Relaxed surfaces of CuGeAsTe (I212121)

Miller indices refer to the conventional cell with roughly a = 5.8 Å, b = 5.8 Å, c = 11.6 Å. A slab's termination, or an adsorbate's site, needn't be the most stable one. Unless it was free, the lattice is the bulk crystal's, which may come from another functional.

A (112) slab with C added as an adsorbate (6 As, 1 C, 6 Cu, 6 Ge and 6 Te atoms), relaxed in RPBE with the first 16 atoms held:
25
Lattice="7.2737 0 0 0.0022 8.3745 0 0 0 22.153" pbc="T T F"
Ge 2.963 3.063 5.633
Ge 6.979 0.994 5.773
Cu 6.958 5.046 6.664
Cu 3.013 7.353 6.673
Te 4.355 5.168 6.834
As 0.663 7.227 6.829
Te 4.443 1.065 6.876
As 0.805 2.962 6.943
Cu 0.516 3.138 9.344
Ge 0.46 7.325 9.304
Cu 4.391 1.044 9.512
Ge 4.449 5.231 9.552
As 5.534 3.057 10.218
Te 1.872 1.081 10.253
Te 1.83 5.194 10.314
As 5.443 7.405 10.349
Ge 5.481 3.154 12.747
Cu 5.118 7.242 12.842
Ge 2.141 1.094 12.931
Cu 1.887 4.899 12.944
C 3.233 7.888 13.313
Te 6.814 1.018 13.811
Te 6.683 5.283 13.796
As 3.219 3.103 13.876
As 3.294 6.499 14.407

A (112) slab with C added as an adsorbate (6 As, 1 C, 6 Cu, 6 Ge and 6 Te atoms), relaxed in RPBE with the first 16 atoms held:
25
Lattice="7.2737 0 0 0.0022 8.3745 0 0 0 22.153" pbc="T T F"
Ge 2.963 3.063 5.633
Ge 6.979 0.994 5.773
Cu 6.958 5.046 6.664
Cu 3.013 7.353 6.673
Te 4.355 5.168 6.834
As 0.663 7.227 6.829
Te 4.443 1.065 6.876
As 0.805 2.962 6.943
Cu 0.516 3.138 9.344
Ge 0.46 7.325 9.304
Cu 4.391 1.044 9.512
Ge 4.449 5.231 9.552
As 5.534 3.057 10.218
Te 1.872 1.081 10.253
Te 1.83 5.194 10.314
As 5.443 7.405 10.349
Cu 6.113 6.957 12.602
Ge 5.565 2.954 12.769
Cu 1.424 5.371 12.859
Ge 2.199 0.719 12.967
C 3.042 4.743 13.674
Te 6.869 0.843 13.795
As 3.37 2.895 13.997
As 4.008 6.234 14.008
Te 6.618 4.955 14.239

A (112) slab (6 As, 6 Cu, 6 Ge and 6 Te atoms), relaxed in RPBE with the first 16 atoms held:
24
Lattice="7.2737 0 0 0.0022 8.3745 0 0 0 22.153" pbc="T T F"
Ge 2.963 3.063 5.633
Ge 6.979 0.994 5.773
Cu 6.958 5.046 6.664
Cu 3.013 7.353 6.673
Te 4.355 5.168 6.834
As 0.663 7.227 6.829
Te 4.443 1.065 6.876
As 0.805 2.962 6.943
Cu 0.516 3.138 9.344
Ge 0.46 7.325 9.304
Cu 4.391 1.044 9.512
Ge 4.449 5.231 9.552
As 5.534 3.057 10.218
Te 1.872 1.081 10.253
Te 1.83 5.194 10.314
As 5.443 7.405 10.349
Ge 5.335 3.172 12.732
Cu 5.394 7.297 12.768
Ge 1.986 1.008 12.991
Cu 1.863 5.119 12.955
As 3.1 7.155 13.288
Te 6.639 1.022 13.809
As 3.064 3.128 13.808
Te 6.653 5.223 13.806
